Relaxed surfaces of Nb2CuSi2 (P4/mbm)

Miller indices refer to the conventional cell with roughly a = 6.5 Å, c = 3.5 Å. A slab's termination, or an adsorbate's site, needn't be the most stable one. Unless it was free, the lattice is the bulk crystal's, which may come from another functional.

A (201) slab (8 Cu, 16 Nb and 16 Si atoms), relaxed in r2SCAN:
40
Lattice="6.3649 0 0 0 9.6639 0 0 0 23.2144" pbc="T T F"
Si 4.135 3.38 7.265
Si 5.412 8.212 7.265
Nb 4.109 0.69 7.913
Nb 5.438 5.522 7.913
Si 2.187 2.445 8.127
Si 0.995 7.277 8.127
Cu 6.281 2.84 8.16
Cu 3.267 7.672 8.16
Nb 1.235 0.106 8.518
Nb 1.947 4.938 8.518
Si 5.537 1.181 9.841
Si 4.01 6.013 9.841
Nb 4.183 3.327 9.992
Nb 5.364 8.159 9.992
Cu 3.205 0.615 10.523
Cu 6.342 5.447 10.523
Nb 1.161 2.686 10.69
Nb 2.021 7.518 10.69
Si 0.857 0.129 11.097
Si 2.325 4.961 11.097
Si 5.507 3.887 12.118
Si 4.04 8.719 12.118
Nb 5.204 1.329 12.525
Nb 4.344 6.161 12.525
Cu 3.16 3.401 12.691
Cu 0.023 8.233 12.691
Nb 2.182 0.689 13.222
Nb 1.001 5.521 13.222
Si 0.828 2.835 13.373
Si 2.355 7.667 13.373
Nb 5.13 3.91 14.696
Nb 4.418 8.742 14.696
Cu 0.084 1.176 15.054
Si 4.178 1.571 15.088
Cu 3.098 6.008 15.054
Si 5.37 6.403 15.088
Nb 2.255 3.325 15.301
Nb 0.927 8.157 15.301
Si 2.23 0.636 15.949
Si 0.953 5.467 15.949

A (201) slab with O added as an adsorbate (8 Cu, 16 Nb, 1 O and 16 Si atoms), relaxed in r2SCAN with the first 22 atoms held:
41
Lattice="6.3649 0 0 0 9.6639 0 0 0 23.2144" pbc="T T F"
Si 4.135 3.38 6.015
Si 5.412 8.212 6.015
Nb 4.109 0.69 6.663
Nb 5.438 5.522 6.663
Si 2.187 2.445 6.877
Cu 6.281 2.84 6.91
Si 0.995 7.277 6.877
Cu 3.267 7.672 6.91
Nb 1.235 0.106 7.268
Nb 1.947 4.938 7.268
Si 5.537 1.181 8.591
Si 4.01 6.013 8.591
Nb 4.183 3.327 8.742
Nb 5.364 8.159 8.742
Cu 3.205 0.615 9.273
Cu 6.342 5.447 9.273
Nb 1.161 2.686 9.44
Nb 2.021 7.518 9.44
Si 0.857 0.129 9.847
Si 2.325 4.961 9.847
Si 5.507 3.887 10.868
Si 4.04 8.719 10.868
Nb 5.246 1.299 11.237
Nb 4.295 6.132 11.257
Cu 3.176 3.392 11.518
Cu 0.004 8.196 11.472
Nb 2.122 0.684 11.975
Nb 1.06 5.476 12
Si 0.829 2.855 12.134
Si 2.339 7.685 12.093
Si 5.489 6.639 13.549
Nb 4.346 8.879 13.463
Si 4.098 1.702 13.577
Nb 5.166 4.04 13.574
Cu 0.037 1.282 13.827
Cu 3.11 6.254 13.862
Nb 1.016 8.326 14.07
Nb 2.268 3.484 14.166
Si 2.239 0.816 14.718
Si 0.86 5.673 14.72
O 3.744 4.488 14.955

A (201) slab with O added as an adsorbate (8 Cu, 16 Nb, 1 O and 16 Si atoms), relaxed in r2SCAN with the first 22 atoms held:
41
Lattice="6.3649 0 0 0 9.6639 0 0 0 23.2144" pbc="T T F"
Si 4.135 3.38 6.015
Si 5.412 8.212 6.015
Nb 4.109 0.69 6.663
Nb 5.438 5.522 6.663
Si 2.187 2.445 6.877
Cu 6.281 2.84 6.91
Si 0.995 7.277 6.877
Cu 3.267 7.672 6.91
Nb 1.235 0.106 7.268
Nb 1.947 4.938 7.268
Si 5.537 1.181 8.591
Si 4.01 6.013 8.591
Nb 4.183 3.327 8.742
Nb 5.364 8.159 8.742
Cu 3.205 0.615 9.273
Cu 6.342 5.447 9.273
Nb 1.161 2.686 9.44
Nb 2.021 7.518 9.44
Si 0.857 0.129 9.847
Si 2.325 4.961 9.847
Si 5.507 3.887 10.868
Si 4.04 8.719 10.868
Nb 5.191 1.346 11.231
Nb 4.335 6.152 11.259
Cu 3.155 3.423 11.452
Cu 6.355 8.276 11.522
Nb 2.218 0.733 11.947
Nb 0.977 5.541 11.945
Si 0.817 2.825 12.141
Si 2.314 7.661 12.055
Nb 5.159 3.933 13.453
Nb 4.154 8.708 13.547
Cu 0.049 0.912 13.729
Si 4.186 1.598 13.722
Cu 3.118 5.887 13.744
Si 5.395 6.463 13.742
Nb 2.27 3.335 14.07
Nb 1.116 8.063 14.141
Si 2.163 0.849 14.719
Si 0.921 5.452 14.681
O 2.661 8.952 15.221

A (201) slab with O added as an adsorbate (8 Cu, 16 Nb, 1 O and 16 Si atoms), relaxed in r2SCAN with the first 22 atoms held:
41
Lattice="6.3649 0 0 0 9.6639 0 0 0 23.2144" pbc="T T F"
Si 4.135 3.38 6.015
Si 5.412 8.212 6.015
Nb 4.109 0.69 6.663
Nb 5.438 5.522 6.663
Si 2.187 2.445 6.877
Cu 6.281 2.84 6.91
Si 0.995 7.277 6.877
Cu 3.267 7.672 6.91
Nb 1.235 0.106 7.268
Nb 1.947 4.938 7.268
Si 5.537 1.181 8.591
Si 4.01 6.013 8.591
Nb 4.183 3.327 8.742
Nb 5.364 8.159 8.742
Cu 3.205 0.615 9.273
Cu 6.342 5.447 9.273
Nb 1.161 2.686 9.44
Nb 2.021 7.518 9.44
Si 0.857 0.129 9.847
Si 2.325 4.961 9.847
Si 5.507 3.887 10.868
Si 4.04 8.719 10.868
Nb 5.197 1.345 11.257
Nb 4.349 6.149 11.255
Cu 3.122 3.397 11.439
Cu 0.018 8.24 11.459
Nb 2.216 0.714 11.955
Nb 1.024 5.496 12.022
Si 2.334 7.667 12.078
Si 0.812 2.829 12.166
Nb 5.004 3.911 13.381
Nb 4.348 8.711 13.462
Cu 0.077 1.036 13.728
Cu 3.157 6.076 13.749
Si 4.196 1.549 13.832
Si 5.452 6.392 13.775
Nb 2.253 3.323 14.147
Nb 0.986 8.152 14.085
Si 2.258 0.616 14.69
Si 1.144 5.725 14.81
O 1.216 4.253 15.564

A (201) slab (8 Cu, 16 Nb and 16 Si atoms), relaxed in HSE06+D4 with the first 22 atoms held:
40
Lattice="6.3649 0 0 0 9.6639 0 0 0 23.2144" pbc="T T F"
Si 4.135 3.38 6.015
Si 5.412 8.212 6.015
Nb 4.109 0.69 6.663
Nb 5.438 5.522 6.663
Si 2.187 2.445 6.877
Cu 6.281 2.84 6.91
Si 0.995 7.277 6.877
Cu 3.267 7.672 6.91
Nb 1.235 0.106 7.268
Nb 1.947 4.938 7.268
Si 5.537 1.181 8.591
Si 4.01 6.013 8.591
Nb 4.183 3.327 8.742
Nb 5.364 8.159 8.742
Cu 3.205 0.615 9.273
Cu 6.342 5.447 9.273
Nb 1.161 2.686 9.44
Nb 2.021 7.518 9.44
Si 0.857 0.129 9.847
Si 2.325 4.961 9.847
Si 5.507 3.887 10.868
Si 4.04 8.719 10.868
Nb 5.235 1.318 11.257
Nb 4.313 6.15 11.257
Cu 3.172 3.364 11.416
Cu 0.011 8.196 11.416
Nb 2.145 0.653 11.974
Nb 1.037 5.485 11.974
Si 0.825 2.819 12.102
Si 2.357 7.651 12.102
Nb 5.148 3.978 13.419
Nb 4.399 8.809 13.419
Si 4.142 1.64 13.713
Si 5.405 6.472 13.713
Cu 0.055 1.201 13.809
Cu 3.127 6.033 13.809
Nb 2.238 3.395 14.003
Nb 0.945 8.227 14.003
Si 2.251 0.684 14.655
Si 0.932 5.516 14.655

A (201) slab with O added as an adsorbate (8 Cu, 16 Nb, 1 O and 16 Si atoms), relaxed in HSE06+D4 with the first 22 atoms held:
41
Lattice="6.3649 0 0 0 9.6639 0 0 0 23.2144" pbc="T T F"
Si 4.135 3.38 6.015
Si 5.412 8.212 6.015
Nb 4.109 0.69 6.663
Nb 5.438 5.522 6.663
Si 2.187 2.445 6.877
Cu 6.281 2.84 6.91
Si 0.995 7.277 6.877
Cu 3.267 7.672 6.91
Nb 1.235 0.106 7.268
Nb 1.947 4.938 7.268
Si 5.537 1.181 8.591
Si 4.01 6.013 8.591
Nb 4.183 3.327 8.742
Nb 5.364 8.159 8.742
Cu 3.205 0.615 9.273
Cu 6.342 5.447 9.273
Nb 1.161 2.686 9.44
Nb 2.021 7.518 9.44
Si 0.857 0.129 9.847
Si 2.325 4.961 9.847
Si 5.507 3.887 10.868
Si 4.04 8.719 10.868
Nb 5.179 1.361 11.202
Nb 4.326 6.152 11.236
Cu 3.158 3.409 11.417
Cu 6.351 8.262 11.505
Nb 2.235 0.731 11.94
Nb 0.974 5.524 11.925
Si 2.306 7.64 12.015
Si 0.817 2.812 12.11
Nb 5.144 3.923 13.425
Nb 4.109 8.704 13.517
Cu 0.05 0.852 13.68
Si 4.202 1.579 13.694
Cu 3.129 5.874 13.715
Si 5.409 6.458 13.669
Nb 2.292 3.325 14.011
Nb 1.15 8.03 14.113
Si 0.906 5.425 14.62
Si 2.178 0.836 14.66
O 2.67 8.929 15.166

A (201) slab with O added as an adsorbate (8 Cu, 16 Nb, 1 O and 16 Si atoms), relaxed in HSE06+D4 with the first 22 atoms held:
41
Lattice="6.3649 0 0 0 9.6639 0 0 0 23.2144" pbc="T T F"
Si 4.135 3.38 6.015
Si 5.412 8.212 6.015
Nb 4.109 0.69 6.663
Nb 5.438 5.522 6.663
Si 2.187 2.445 6.877
Cu 6.281 2.84 6.91
Si 0.995 7.277 6.877
Cu 3.267 7.672 6.91
Nb 1.235 0.106 7.268
Nb 1.947 4.938 7.268
Si 5.537 1.181 8.591
Si 4.01 6.013 8.591
Nb 4.183 3.327 8.742
Nb 5.364 8.159 8.742
Cu 3.205 0.615 9.273
Cu 6.342 5.447 9.273
Nb 1.161 2.686 9.44
Nb 2.021 7.518 9.44
Si 0.857 0.129 9.847
Si 2.325 4.961 9.847
Si 5.507 3.887 10.868
Si 4.04 8.719 10.868
Nb 5.272 1.291 11.236
Nb 4.28 6.134 11.247
Cu 0 8.166 11.432
Cu 3.182 3.366 11.485
Nb 2.1 0.648 11.975
Nb 1.073 5.443 11.992
Si 0.839 2.845 12.113
Si 2.34 7.662 12.064
Nb 4.341 8.89 13.425
Si 4.087 1.706 13.524
Nb 5.161 4.045 13.53
Si 5.499 6.642 13.504
Cu 0.029 1.294 13.836
Cu 3.112 6.259 13.841
Nb 1.014 8.345 14.007
Nb 2.278 3.494 14.135
Si 2.262 0.799 14.675
Si 0.846 5.657 14.668
O 3.753 4.45 14.921
